Relaxed structures: P63/mmc Mg(10-10) on Pmmn Cu3Ge(001)

4 cells of Mg(10-10) on 3 of Cu3Ge(001), with [0001] along [010]; the film is strained by −0.4% and −0.8% in the plane and +0.5% along its normal. The learned potential PET-MAD placed the film on the substrate, for up to three pairs of terminations. DFT then relaxed up to 6 Å on each side of the interface, with the rest of the substrate held and the rest of the film rigid, and the same atoms of each slab alone.

The interface (Cu54Ge18Mg40), relaxed in r2SCAN+rVV10:
112
Lattice="0 5.2182 0 -12.4728 0 0 0 0 38.4" pbc="T T F"
Cu -10.394 1.308 6.653
Cu -6.237 1.308 6.653
Cu -2.079 1.308 6.653
Cu -10.395 3.91 6.653
Cu -6.237 3.91 6.653
Cu -2.08 3.91 6.653
Ge -8.316 2.611 7.007
Ge -4.158 2.611 7.007
Ge -0.001 2.611 7.007
Cu -8.315 0.002 7.168
Cu -4.157 0.002 7.168
Cu 0.001 0.002 7.168
Ge -10.395 0 8.795
Ge -6.237 0 8.795
Ge -2.079 0 8.795
Cu -10.397 2.61 8.803
Cu -6.239 2.61 8.803
Cu -2.081 2.61 8.803
Cu -8.317 1.315 9.417
Cu -4.16 1.315 9.417
Cu -0.002 1.315 9.417
Cu -8.319 3.904 9.416
Cu -4.161 3.904 9.416
Cu -0.004 3.904 9.416
Cu -10.395 1.303 10.965
Cu -6.237 1.303 10.965
Cu -2.08 1.303 10.965
Cu -10.396 3.916 10.964
Cu -6.238 3.916 10.964
Cu -2.081 3.916 10.964
Ge -8.315 2.609 11.633
Ge -4.158 2.609 11.633
Ge 0 2.609 11.633
Cu -8.315 0 11.675
Cu -4.158 0 11.675
Cu 0 0 11.675
Ge -10.394 0 13.203
Ge -6.236 0 13.203
Ge -2.079 0 13.203
Cu -10.394 2.609 13.161
Cu -6.236 2.609 13.161
Cu -2.079 2.609 13.161
Cu -8.315 1.294 13.901
Cu -4.146 1.3 13.927
Cu -0.013 1.3 13.926
Cu -8.315 3.926 13.9
Cu -4.146 3.92 13.927
Cu -0.013 3.921 13.926
Cu -10.396 1.292 15.386
Cu -6.236 1.292 15.387
Cu -10.397 3.928 15.386
Cu -6.236 3.926 15.39
Cu -2.08 1.325 15.454
Cu -2.08 3.889 15.456
Ge -8.318 2.612 16.039
Ge -4.158 2.606 16.13
Ge -0.004 2.607 16.126
Cu -12.453 0.001 16.17
Cu -8.318 0.004 16.155
Cu -4.18 0.001 16.169
Cu -10.387 2.608 17.53
Cu -6.253 2.605 17.539
Ge -2.081 5.214 17.63
Ge -6.278 0 17.845
Ge -10.365 0.001 17.855
Cu -2.088 2.608 18.032
Cu -12.418 1.271 18.442
Cu -8.323 1.333 18.397
Cu -4.221 1.264 18.442
Cu -12.413 3.933 18.432
Cu -8.323 3.907 18.389
Cu -4.231 3.933 18.428
Mg -10.041 2.646 20.073
Mg -6.64 2.645 20.084
Mg -2.107 5.195 20.368
Mg -3.593 2.589 20.53
Mg -0.62 2.59 20.523
Mg -11.506 0.031 20.845
Mg -5.177 0.029 20.836
Mg -8.341 0.072 20.863
Mg -8.345 2.798 22.789
Mg -11.396 2.849 22.909
Mg -5.291 2.852 22.91
Mg -2.105 2.972 22.996
Mg -3.666 0.306 23.648
Mg -0.548 0.305 23.648
Mg -9.889 0.226 23.695
Mg -6.797 0.227 23.693
Mg -9.903 2.854 25.603
Mg -6.785 2.854 25.603
Mg -3.666 2.854 25.603
Mg -0.548 2.854 25.603
Mg -11.462 0.245 26.515
Mg -8.344 0.245 26.515
Mg -5.226 0.245 26.515
Mg -2.107 0.245 26.515
Mg -11.464 2.855 28.365
Mg -8.346 2.855 28.365
Mg -5.228 2.855 28.365
Mg -2.109 2.855 28.365
Mg -9.906 0.244 29.231
Mg -6.788 0.244 29.231
Mg -3.67 0.244 29.231
Mg -0.551 0.244 29.231
Mg -9.908 2.852 31.151
Mg -6.789 2.852 31.151
Mg -3.671 2.852 31.151
Mg -0.553 2.852 31.151
Mg -11.466 0.243 31.931
Mg -8.348 0.243 31.931
Mg -5.23 0.243 31.931
Mg -2.112 0.243 31.931

The strained slab of P63/mmc Mg(10-10) alone (Mg40), relaxed in r2SCAN+rVV10:
40
Lattice="0 5.2182 0 -12.4728 0 0 0 0 25.6" pbc="T T F"
Mg -9.912 2.876 6.886
Mg -6.793 2.876 6.886
Mg -3.675 2.876 6.886
Mg -0.557 2.876 6.886
Mg -11.471 0.268 7.655
Mg -8.353 0.268 7.655
Mg -5.234 0.268 7.655
Mg -2.116 0.268 7.655
Mg -11.47 2.878 9.613
Mg -8.352 2.878 9.613
Mg -5.234 2.878 9.613
Mg -2.116 2.879 9.614
Mg -9.911 0.27 10.482
Mg -6.793 0.27 10.482
Mg -3.675 0.27 10.482
Mg -0.557 0.27 10.482
Mg -9.911 2.88 12.343
Mg -6.793 2.88 12.343
Mg -3.675 2.88 12.343
Mg -0.556 2.88 12.343
Mg -11.47 0.271 13.255
Mg -8.352 0.271 13.255
Mg -5.234 0.271 13.255
Mg -2.116 0.271 13.255
Mg -11.472 2.881 15.105
Mg -8.354 2.881 15.105
Mg -5.236 2.881 15.105
Mg -2.118 2.881 15.105
Mg -9.914 0.27 15.971
Mg -6.796 0.27 15.971
Mg -3.678 0.27 15.971
Mg -0.56 0.27 15.971
Mg -9.916 2.878 17.891
Mg -6.797 2.878 17.891
Mg -3.679 2.878 17.891
Mg -0.561 2.878 17.891
Mg -11.475 0.269 18.671
Mg -8.356 0.269 18.671
Mg -5.238 0.269 18.671
Mg -2.12 0.269 18.671

The interface (Cu54Ge18Mg40), relaxed in r2SCAN+rVV10:
112
Lattice="0 5.2182 0 -12.4728 0 0 0 0 38.4" pbc="T T F"
Ge -10.395 0.001 6.593
Ge -6.237 0.001 6.593
Ge -2.079 0.001 6.593
Cu -10.394 2.61 6.69
Cu -6.237 2.61 6.69
Cu -2.079 2.61 6.69
Cu -8.315 1.285 7.274
Cu -4.157 1.285 7.274
Cu 0 1.285 7.274
Cu -8.316 3.938 7.276
Cu -4.158 3.938 7.276
Cu 0 3.938 7.276
Cu -10.395 1.285 8.825
Cu -6.237 1.285 8.825
Cu -2.079 1.285 8.825
Cu -10.395 3.937 8.825
Cu -6.237 3.937 8.825
Cu -2.079 3.937 8.825
Cu -8.317 0.004 9.528
Cu -4.159 0.004 9.528
Cu -0.002 0.004 9.528
Ge -12.471 2.612 9.485
Ge -8.314 2.612 9.485
Ge -4.156 2.612 9.485
Cu -10.394 2.609 11.003
Cu -6.236 2.609 11.003
Cu -2.078 2.609 11.003
Ge -10.393 5.217 11.083
Ge -6.236 5.217 11.083
Ge -2.078 5.217 11.083
Cu -8.315 1.298 11.758
Cu -4.158 1.298 11.758
Cu 0 1.298 11.758
Cu -8.315 3.92 11.758
Cu -4.158 3.92 11.758
Cu 0 3.92 11.758
Cu -10.394 1.311 13.235
Cu -6.236 1.311 13.235
Cu -2.079 1.311 13.235
Cu -10.394 3.907 13.235
Cu -6.236 3.907 13.235
Cu -2.079 3.907 13.235
Cu -8.315 0.019 13.989
Ge -8.315 2.607 13.952
Ge -4.156 2.605 13.974
Ge -0.002 2.605 13.974
Cu -4.156 5.212 14.004
Cu -0.001 5.212 14.004
Ge -10.397 0.005 15.536
Ge -6.232 0.005 15.536
Cu -10.396 2.577 15.482
Cu -6.233 2.577 15.481
Cu -2.079 2.629 15.495
Ge -2.079 5.215 15.542
Cu -8.315 3.895 16.18
Cu -12.431 1.307 16.275
Cu -8.313 1.29 16.29
Cu -4.2 1.307 16.277
Cu -4.093 3.921 16.295
Cu -0.063 3.921 16.295
Cu -2.079 1.309 17.629
Cu -10.406 3.891 17.617
Cu -6.223 3.89 17.614
Cu -10.361 1.274 17.959
Cu -6.268 1.273 17.974
Cu -2.077 3.927 18.095
Ge -8.315 2.607 18.422
Cu -8.315 5.148 18.447
Cu -12.444 0.037 18.526
Cu -4.184 0.036 18.527
Ge -12.434 2.588 18.469
Ge -4.194 2.589 18.47
Mg -2.073 1.333 20.222
Mg -10.037 3.935 20.167
Mg -6.582 3.934 20.163
Mg -3.542 3.98 20.685
Mg -0.603 3.981 20.686
Mg -11.457 1.269 20.812
Mg -5.16 1.268 20.817
Mg -8.308 1.191 20.874
Mg -8.308 3.523 22.843
Mg -2.073 3.169 23.039
Mg -11.347 3.396 22.99
Mg -5.271 3.399 22.99
Mg -3.632 0.684 23.643
Mg -0.512 0.684 23.641
Mg -9.858 0.834 23.72
Mg -6.76 0.835 23.721
Mg -9.868 3.408 25.651
Mg -6.75 3.408 25.651
Mg -3.631 3.408 25.651
Mg -0.513 3.408 25.651
Mg -11.427 0.798 26.562
Mg -8.309 0.798 26.562
Mg -5.19 0.798 26.562
Mg -2.072 0.798 26.562
Mg -11.429 3.408 28.413
Mg -8.311 3.408 28.413
Mg -5.192 3.408 28.413
Mg -2.074 3.408 28.413
Mg -9.871 0.798 29.279
Mg -6.753 0.798 29.279
Mg -3.634 0.798 29.279
Mg -0.516 0.798 29.279
Mg -9.872 3.406 31.198
Mg -6.754 3.406 31.198
Mg -3.636 3.406 31.198
Mg -0.518 3.406 31.198
Mg -11.431 0.796 31.979
Mg -8.313 0.796 31.979
Mg -5.195 0.796 31.979
Mg -2.077 0.796 31.979
